Relaxed structures: amorphous Ni83N17

A learned potential made each cell by melting and quenching, and DFT then relaxed it at 0 K.

A cell of the glass, with its volume free (N18Ni86), relaxed in r2SCAN:
104
Lattice="10.2338 0 0 0 10.2338 0 0 0 10.2338" pbc="T T T"
N 1.313 2.201 0.006
Ni 6.422 9.595 0.545
Ni 5.474 1.716 0.649
Ni 0.682 8.446 0.592
Ni 1.272 0.504 0.682
Ni 3.034 2.271 0.658
N 4.623 3.332 0.714
Ni 5.972 7.052 0.689
Ni 0.982 5.778 0.83
Ni 3.394 7.353 0.796
Ni 8.346 3.471 0.907
Ni 3.488 4.85 0.908
Ni 3.842 10.128 0.923
Ni 6.034 4.553 0.957
N 7.068 0.898 1.274
Ni 8.908 0.865 1.331
Ni 8.603 8.435 1.497
N 1.745 7.337 1.626
Ni 0.454 2.679 1.684
Ni 8.573 5.797 1.836
N 9.634 4.241 1.927
N 6.684 5.983 2.014
Ni 4.816 8.683 2.441
Ni 2.363 8.926 2.388
Ni 6.959 2.222 2.558
Ni 4.712 3.228 2.603
Ni 2.514 1.16 2.746
N 3.67 4.836 2.835
Ni 4.869 6.244 2.771
Ni 0.31 7.424 2.84
Ni 0.433 0.054 2.885
Ni 2.353 3.564 2.898
Ni 2.449 6.211 2.933
Ni 6.996 9.979 2.859
Ni 7.019 7.44 3.114
Ni 4.89 0.895 3.178
Ni 0.449 4.914 3.222
Ni 8.761 3.537 3.407
Ni 6.689 4.742 3.364
Ni 8.824 1.146 3.661
Ni 9.044 8.882 3.948
Ni 0.718 2.258 4.218
Ni 9.026 6.279 4.295
N 7.261 8.909 4.343
Ni 3.337 9.93 4.401
Ni 4.171 4.564 4.571
Ni 1.339 8.79 4.592
Ni 3.366 2.199 4.68
Ni 6.003 2.765 4.705
Ni 3.397 7.479 4.728
Ni 5.478 8.857 4.777
Ni 1.178 6.334 5.097
Ni 1.865 4.082 5.217
Ni 9.812 4.378 5.434
Ni 10.09 0.275 5.493
Ni 8.442 2.351 5.524
Ni 5.464 6.346 5.46
Ni 7.544 0.048 5.574
Ni 7.429 4.919 5.568
Ni 7.569 7.552 5.578
Ni 5.027 0.84 5.677
Ni 9.954 7.98 5.971
N 4.583 7.878 6.065
Ni 2.226 0.725 6.237
N 6.982 3.269 6.162
Ni 3.189 5.646 6.6
Ni 0.541 2.711 6.814
Ni 5.39 4.15 6.777
Ni 2.11 7.836 6.767
Ni 9.01 6.096 6.883
N 0.598 0.943 7.115
Ni 3.005 3.12 7.063
Ni 3.999 9.378 7.059
Ni 6.532 1.903 7.293
Ni 5.967 7.952 7.298
N 5.249 0.545 7.444
Ni 0.902 5.091 7.36
Ni 8.406 8.836 7.392
Ni 8.94 0.973 7.539
Ni 8.491 3.651 7.48
N 3.957 4.522 7.784
Ni 6.887 5.865 7.834
Ni 0.587 9.501 7.807
Ni 6.589 10.015 8.381
N 1.58 8.1 8.45
Ni 1.843 1.428 8.576
Ni 10.138 7.246 8.68
Ni 4.253 0.843 8.894
Ni 6.647 3.832 9.036
Ni 4.652 5.752 9.048
Ni 2.277 6.476 9.013
N 5.951 7.069 8.984
Ni 4.296 3.353 9.143
N 0.707 5.434 9.207
N 8.366 3.329 9.306
Ni 9.111 5.101 9.282
Ni 7.723 7.598 9.325
Ni 2.588 9.268 9.313
Ni 4.821 8.491 9.405
Ni 9.867 2.239 9.495
Ni 1.655 3.869 9.462
Ni 9.041 9.865 9.552
Ni 7.539 1.609 9.652
N 9.253 8.186 10.087

A cell of the glass, with its volume free (N16Ni81), relaxed in r2SCAN:
97
Lattice="10.034 0 0 0 10.034 0 0 0 10.034" pbc="T T T"
Ni 7.674 3.666 0.135
Ni 6.648 5.911 0.107
Ni 5.732 2.211 0.213
N 0.961 8.554 0.179
Ni 1.844 6.049 0.447
N 9.391 3.921 0.713
Ni 6.8 0.069 0.818
Ni 3.859 0.485 0.856
Ni 4.262 6.1 1.042
N 7.954 6.909 1.007
Ni 9.62 7.689 1.001
Ni 5.096 8.358 0.982
N 5.445 1.107 1.606
Ni 1.964 1.95 1.631
Ni 9.011 0.496 1.697
Ni 0.951 4.223 1.663
Ni 5.849 4.16 1.701
Ni 8.633 5.359 1.678
Ni 1.345 9.589 1.656
Ni 3.309 3.997 1.888
Ni 9.156 2.802 2.209
Ni 6.963 2.065 2.343
Ni 7.586 8.173 2.296
Ni 0.795 6.373 2.539
N 4.556 5.175 2.627
N 5.792 8.048 2.615
Ni 4.457 2.185 2.703
Ni 6.092 6.271 2.859
Ni 5.336 9.871 2.979
Ni 2.94 5.727 3.436
Ni 0.397 1.182 3.513
Ni 9.823 8.658 3.512
N 1.387 9.635 3.55
Ni 2.99 0.532 3.589
Ni 7.424 4.255 3.605
Ni 7.737 0.153 3.664
Ni 1.918 3.108 3.728
Ni 9.959 4.362 3.859
Ni 8.595 6.355 3.851
Ni 2.553 8.141 4.068
Ni 4.981 4.351 4.224
N 4.078 9.222 4.267
Ni 6.04 1.83 4.516
Ni 8.394 2.371 4.455
Ni 5.485 8.038 4.501
Ni 0.908 6.449 4.876
N 9.491 7.52 4.892
Ni 3.771 2.471 5.03
N 2.809 6.545 5.098
Ni 6.674 5.971 5.269
Ni 7.851 8.164 5.279
Ni 9.125 0.303 5.504
Ni 1.376 9.844 5.455
Ni 2.472 4.705 5.634
Ni 0.336 2.535 5.679
N 2.125 2.893 5.754
Ni 8.712 4.692 5.838
Ni 6.497 9.945 5.819
Ni 6.622 3.638 5.854
Ni 4.427 6.295 6.001
Ni 3.995 9.416 6.043
Ni 0.007 8.159 6.501
Ni 2.404 7.504 6.644
Ni 5.115 1.536 6.697
Ni 7.722 1.685 6.695
Ni 2.624 1.289 6.809
Ni 4.442 3.938 6.892
Ni 6.113 7.891 6.962
Ni 0.703 5.717 7.127
Ni 8.261 9.364 7.537
Ni 0.12 1.17 7.625
Ni 1.637 3.364 7.599
N 9.159 5.089 7.613
Ni 6.2 5.342 7.586
Ni 8.335 6.709 7.593
Ni 8.977 3.31 7.836
Ni 1.67 9.387 7.787
Ni 6.428 2.995 8.14
Ni 2.901 5.63 8.16
Ni 6.174 0.302 8.399
N 3.364 3.83 8.413
Ni 3.956 9.756 8.397
N 6.623 6.856 8.464
Ni 3.975 2.1 8.694
Ni 0.63 7.455 8.77
Ni 4.806 7.273 8.854
Ni 8.116 1.55 9.219
Ni 10.02 4.948 9.316
N 7.8 9.826 9.264
Ni 1.996 1.002 9.388
Ni 4.841 4.309 9.464
Ni 9.766 9.744 9.545
N 3.301 6.675 9.641
Ni 7.474 8.067 9.61
Ni 0.165 2.438 9.924
Ni 2.34 3.541 9.884
Ni 2.778 8.411 9.929

A cell of the glass, with its volume free (N18Ni85), relaxed in r2SCAN:
103
Lattice="10.202 0 0 0 10.202 0 0 0 10.202" pbc="T T T"
Ni 5.711 1.063 0.303
Ni 5.132 5.693 0.28
Ni 8.352 0.454 0.551
N 0.011 3.493 0.798
Ni 8.843 4.781 0.751
Ni 2.466 6.327 0.831
Ni 7.186 6.776 0.86
Ni 5.345 3.391 0.959
Ni 2.926 9.221 1.018
N 1.88 0.535 1.247
Ni 3.162 4.057 1.165
Ni 0.356 9.638 1.258
Ni 1.303 2.283 1.432
Ni 10.092 6.955 1.359
Ni 6.298 9.099 1.4
Ni 3.556 1.372 1.711
Ni 4.449 7.449 1.684
N 5.25 1.868 1.905
Ni 9.057 2.682 1.96
Ni 0.698 4.543 2.231
N 7.693 9.999 2.188
Ni 6.95 1.478 2.304
Ni 7.09 4.087 2.279
N 1.354 6.422 2.29
Ni 8.557 8.397 2.367
Ni 4.946 5.256 2.564
Ni 8.24 6.076 2.77
Ni 9.21 0.544 2.937
Ni 2.211 7.971 2.887
Ni 1.845 0.235 3.083
Ni 6.358 7.3 3.131
Ni 4.408 9.402 3.06
Ni 2.63 5.589 3.258
Ni 2.629 3.172 3.355
Ni 5.179 2.844 3.494
Ni 0.184 6.456 3.74
Ni 0.431 2.201 3.877
Ni 8.948 4.222 3.882
Ni 6.924 9.526 3.931
Ni 0.209 8.969 3.987
Ni 4.22 7.144 4.155
Ni 3.589 1.12 4.435
Ni 7.596 2.166 4.405
Ni 6.533 5.119 4.5
Ni 1.004 4.464 4.72
N 3.774 2.891 4.823
Ni 8.393 7.531 4.85
Ni 4.072 4.711 4.891
N 7.362 0.517 5.221
N 0.025 7.591 5.18
N 7.798 3.807 5.253
Ni 3.635 9.163 5.282
Ni 9.216 0.562 5.441
Ni 1.896 7.472 5.364
Ni 1.56 0.142 5.529
N 5.092 6.164 5.459
Ni 5.617 0.749 5.609
N 0.486 1.666 5.647
Ni 6.189 7.576 5.741
Ni 2.105 2.6 5.786
Ni 9.443 3.058 5.963
Ni 10.151 6.125 6.296
Ni 7.986 5.177 6.435
Ni 2.292 5.024 6.508
Ni 4.38 2.924 6.586
Ni 10.166 8.719 6.633
Ni 7.462 9.53 6.621
Ni 6.971 2.947 6.695
Ni 3.871 6.971 6.654
Ni 5.554 5.126 6.897
Ni 4.99 9.211 7.182
Ni 3.258 0.963 7.287
Ni 0.472 1.493 7.476
Ni 2.49 8.972 7.504
Ni 8.194 7.44 7.598
Ni 10.14 4.265 7.894
N 8.932 5.729 7.858
Ni 5.655 1.258 8.007
Ni 1.653 6.692 8.067
Ni 2.096 2.988 8.191
N 1.782 4.81 8.247
N 0.943 8.421 8.176
Ni 8.227 1.004 8.295
N 8.336 9.192 8.329
N 7.046 2.365 8.42
Ni 5.835 7.111 8.408
N 5.497 5.339 8.736
Ni 5.662 3.535 8.754
Ni 3.564 5.019 8.784
Ni 10.068 9.832 8.833
N 5.025 8.646 8.894
Ni 7.437 5.334 9.02
Ni 6.648 9.416 9.128
Ni 4.061 10.091 9.327
Ni 9.722 6.321 9.355
Ni 3.644 7.623 9.423
Ni 3.788 2.318 9.533
Ni 1.852 0.824 9.584
Ni 9.934 2.256 9.656
Ni 1.241 8.12 9.914
Ni 1.218 4.475 9.982
Ni 7.56 2.795 10.141
Ni 8.653 8.332 10.059

A cell of the glass, with its volume free (N16Ni81), relaxed in r2SCAN:
97
Lattice="10.0171 0 0 0 10.0171 0 0 0 10.0171" pbc="T T T"
Ni 7.51 1.395 0.047
Ni 0.949 2.062 0.031
Ni 9.827 8.86 0.006
Ni 3.431 1.368 0.161
Ni 2.689 8.665 0.217
Ni 5.406 8.34 0.315
N 4.205 9.72 0.347
N 0.154 5.697 0.747
Ni 8.195 5.267 0.76
Ni 5.525 2.522 0.871
Ni 2.44 3.957 0.869
Ni 7.547 9.219 0.934
Ni 8.778 2.96 1.185
N 2.245 2.213 1.272
Ni 9.47 0.684 1.434
Ni 9.347 7.152 1.486
Ni 4.565 4.789 1.577
Ni 5.25 0.338 1.744
Ni 1.767 6.336 1.706
Ni 6.641 6.672 1.81
Ni 4.13 7.033 1.81
N 2.586 7.957 1.92
Ni 0.247 4.548 2.15
Ni 0.979 8.838 2.211
N 5.184 3.325 2.428
Ni 6.846 4.094 2.391
Ni 7.422 1.512 2.537
Ni 3.638 2.282 2.467
N 6.858 9.768 2.552
Ni 1.083 2.246 2.724
N 0.549 0.474 2.868
Ni 5.582 8.413 3.064
Ni 8.302 8.596 3.066
Ni 2.533 4.405 3.294
Ni 8.385 5.764 3.316
Ni 8.839 3.28 3.618
Ni 2.914 8.165 3.663
Ni 5.201 5.985 3.797
Ni 5.598 2.327 3.901
Ni 0.528 7.048 3.867
Ni 9.239 0.759 4.115
Ni 1.666 0.181 4.262
Ni 4.249 0.151 4.312
N 8.736 7.282 4.294
Ni 6.858 0.111 4.466
Ni 0.527 4.786 4.504
Ni 2.859 2.157 4.686
Ni 7.038 4.542 4.874
Ni 2.652 6.087 4.934
Ni 6.929 7.597 4.866
N 5.514 8.903 4.896
Ni 0.51 2.412 5.15
Ni 9.271 8.682 5.347
Ni 7.614 2.176 5.421
Ni 4.39 4.112 5.398
N 6.074 3.144 5.534
N 4.457 6.001 5.488
Ni 1.62 8.261 5.679
Ni 8.816 6.248 5.794
Ni 4.204 7.864 5.755
Ni 4.921 1.78 6.223
Ni 9.123 3.939 6.19
Ni 1.987 3.959 6.171
N 3.351 2.781 6.269
Ni 3.013 0.042 6.397
Ni 0.547 0.428 6.408
Ni 6.082 6.04 6.481
Ni 5.735 9.607 6.591
Ni 8.153 0.249 6.66
Ni 1.034 6.118 6.788
Ni 3.733 5.696 7.212
Ni 7.638 7.92 7.168
Ni 6.148 3.747 7.265
Ni 9.972 8.338 7.597
Ni 0.529 2.535 7.732
Ni 2.669 7.914 7.842
Ni 3.105 2.128 7.921
Ni 7.995 2.371 7.893
N 9.158 3.755 7.964
Ni 8.034 5.272 8.042
Ni 5.215 7.641 8.078
N 2.241 6.059 8.233
N 6.769 6.642 8.19
Ni 1.715 0.256 8.503
Ni 4.282 9.84 8.528
Ni 5.647 1.764 8.571
Ni 2.139 4.274 8.553
Ni 9.304 0.618 8.692
Ni 6.915 9.66 8.659
N 1.227 8.555 8.922
Ni 4.498 3.883 9.151
Ni 0.833 6.71 9.34
Ni 9.974 4.321 9.499
Ni 7.841 7.39 9.532
Ni 6.963 3.678 9.617
Ni 5.891 5.843 9.68
Ni 3.458 6.11 9.666

A cell of the glass, with its volume free (N18Ni85), relaxed in r2SCAN:
103
Lattice="10.2462 0 0 0 10.2462 0 0 0 10.2462" pbc="T T T"
Ni 0.51 0.661 0.121
Ni 3.302 7.74 0.079
N 8.364 6.32 0.198
Ni 0.903 8.528 0.207
Ni 2.753 2.001 0.426
Ni 9.344 4.733 0.618
Ni 4.067 10.199 0.632
Ni 5.345 1.914 0.658
Ni 6.061 4.174 0.906
Ni 2.02 4.606 0.931
Ni 6.407 9.94 0.898
N 1.11 1.985 1.267
N 0.598 5.629 1.31
Ni 9.584 7.009 1.437
Ni 4.048 5.882 1.515
Ni 5.356 7.82 1.467
Ni 7.227 6.127 1.675
Ni 9.626 2.385 1.792
Ni 1.81 6.894 1.889
Ni 3.953 3.54 1.952
N 1.491 8.824 1.952
Ni 9.945 9.295 2.098
N 5.753 0.91 2.185
Ni 1.679 0.458 2.31
Ni 7.69 8.491 2.263
Ni 3.31 8.836 2.261
Ni 7.565 0.833 2.73
Ni 3.947 1.185 2.763
Ni 1.809 2.843 2.8
Ni 7.939 3.979 2.764
Ni 0.377 4.924 2.929
Ni 5.899 2.596 3.053
Ni 5.481 9.505 3.162
N 8.605 2.294 3.303
Ni 5.382 4.935 3.328
Ni 2.802 5.162 3.43
N 8.634 9.576 3.363
N 7.13 5.538 3.468
Ni 4.075 7.195 3.673
Ni 8.802 6.271 3.847
Ni 6.4 7.219 3.822
Ni 1.5 8.52 3.771
Ni 9.718 0.755 3.868
Ni 9.999 3.08 4.191
Ni 3.814 3.109 4.316
Ni 9.549 8.461 4.548
Ni 3.436 9.776 4.523
Ni 0.989 6.409 4.634
Ni 1.527 1.466 4.835
Ni 7.456 9.703 4.845
Ni 5.418 1.02 4.893
Ni 7.684 2.468 4.867
Ni 1.722 3.968 5.172
Ni 7.051 4.966 5.239
Ni 4.17 5.352 5.401
Ni 2.841 7.574 5.568
Ni 9.67 4.92 5.671
Ni 7.736 7.468 5.723
Ni 5.322 8.49 5.678
N 2.435 0.254 5.822
Ni 5.584 3.145 6.029
Ni 1.111 9.289 6.012
N 6.131 10.08 5.991
Ni 9.481 0.394 6.213
Ni 3.506 1.623 6.286
Ni 0.037 2.665 6.463
Ni 10.024 7.313 6.628
Ni 7.213 1.06 6.781
Ni 1.918 5.689 6.848
Ni 7.912 3.468 7.119
N 3.746 5.429 7.142
Ni 3.376 9.507 7.073
Ni 8.152 5.828 7.222
N 4.666 2.431 7.435
Ni 3.347 3.697 7.452
Ni 5.64 5.175 7.465
Ni 8.335 8.992 7.587
Ni 4.067 7.109 7.652
Ni 6.451 7.439 7.707
N 0.571 6.365 7.96
Ni 1.77 1.776 8.183
N 0.322 2.847 8.222
Ni 0.02 4.653 8.2
Ni 1.687 7.764 8.237
Ni 0.224 9.614 8.279
N 7.637 2.125 8.412
Ni 9.347 1.445 8.488
N 3.358 8.511 8.648
Ni 5.998 2.966 8.704
N 6.88 8.954 8.684
Ni 4.215 1.281 8.761
Ni 6.899 0.535 9.049
Ni 9.473 7.001 9.076
Ni 5.099 9.001 9.12
Ni 7.437 5.163 9.333
Ni 2.424 9.97 9.276
N 5.615 4.686 9.396
Ni 3.975 3.942 9.836
Ni 5.232 6.395 9.753
Ni 0.529 3.004 10.01
Ni 7.272 7.795 10.066
Ni 7.985 2.756 10.163
Ni 8.838 9.587 10.154

A cell of the glass, with its volume free (N16Ni81), relaxed in r2SCAN:
97
Lattice="9.992 0 0 0 9.992 0 0 0 9.992" pbc="T T T"
Ni 6.638 3.259 0.004
Ni 0.193 0.278 0.223
Ni 6.997 0.267 0.215
Ni 8.733 2.176 0.202
Ni 2.55 9.969 0.231
Ni 4.396 6.454 0.409
Ni 6.458 7.59 0.385
Ni 8.723 8.432 0.452
Ni 1.12 8.078 0.795
Ni 2.185 5.843 0.963
Ni 4.647 8.914 0.971
N 3.97 0.621 1.092
Ni 2.639 3.521 1.068
Ni 6.223 5.226 1.295
Ni 8.457 4.24 1.394
Ni 0.76 2.093 1.506
Ni 9.956 6.205 1.546
Ni 7.204 2.275 2.005
Ni 5.409 0.916 2.103
Ni 4.991 3.285 2.144
Ni 8.864 0.64 2.183
Ni 7.767 6.779 2.223
Ni 3.001 7.787 2.282
Ni 7.058 9.068 2.322
Ni 2.996 1.521 2.364
Ni 0.679 4.138 2.442
Ni 1.291 9.847 2.398
Ni 5.393 7.231 2.509
Ni 3.975 5.372 2.654
Ni 9.515 8.29 2.655
N 2.679 9.212 3.411
Ni 1.601 6.078 3.454
Ni 8.734 2.869 3.641
Ni 2.639 3.68 3.681
Ni 9.091 5.408 3.69
Ni 4.473 9.377 3.732
Ni 0.894 1.842 3.924
N 4.521 3.847 3.851
Ni 6.64 5.71 4.014
Ni 6.798 0.822 4.055
Ni 6.336 3.218 4.317
N 7.797 4.304 4.334
Ni 4.233 2.042 4.359
Ni 6.365 8.125 4.472
Ni 1.198 8.467 4.469
Ni 8.983 9.924 4.507
Ni 3.938 6.969 4.581
Ni 8.508 7.465 4.56
N 0.719 0.277 4.801
Ni 0.603 4.019 4.883
Ni 2.657 0.34 5.018
N 2.129 6.876 5.01
N 5.788 9.756 5.132
Ni 4.865 4.85 5.403
Ni 0.381 6.341 5.721
Ni 8.088 1.818 5.878
Ni 2.573 5.261 5.875
Ni 8.474 4.349 6.035
Ni 2.113 2.658 6.079
Ni 4.58 8.796 6.126
Ni 5.456 1.339 6.249
N 3.626 1.56 6.172
Ni 6.785 6.652 6.37
Ni 7.123 9.541 6.445
Ni 9.264 8.42 6.533
Ni 0.658 0.578 6.558
Ni 2.241 7.768 6.697
N 5.62 5.41 7.01
Ni 6.209 3.701 7.219
N 2.514 4.092 7.239
N 7.95 2.971 7.282
Ni 0.723 4.394 7.437
Ni 4.387 6.67 7.398
N 0.428 7.31 7.405
Ni 3.164 0.298 7.553
Ni 8.841 6.247 7.552
Ni 3.856 2.768 7.704
N 3.712 8.436 7.699
Ni 9.608 2.341 7.893
Ni 6.919 1.641 8.157
Ni 8.757 0.048 8.302
Ni 7.442 7.956 8.328
N 0.536 0.766 8.413
Ni 0.892 8.859 8.4
N 6.936 9.775 8.378
Ni 8.373 4.2 8.631
Ni 2.754 5.287 8.629
Ni 5.21 9.154 8.578
Ni 6.26 5.674 8.743
Ni 1.778 2.002 9.136
Ni 0.697 6.459 9.064
Ni 2.964 7.793 9.237
N 3.411 2.799 9.528
Ni 4.748 1.536 9.684
Ni 4.56 4.184 9.764
Ni 8.304 6.148 9.905
Ni 0.461 4.168 9.956
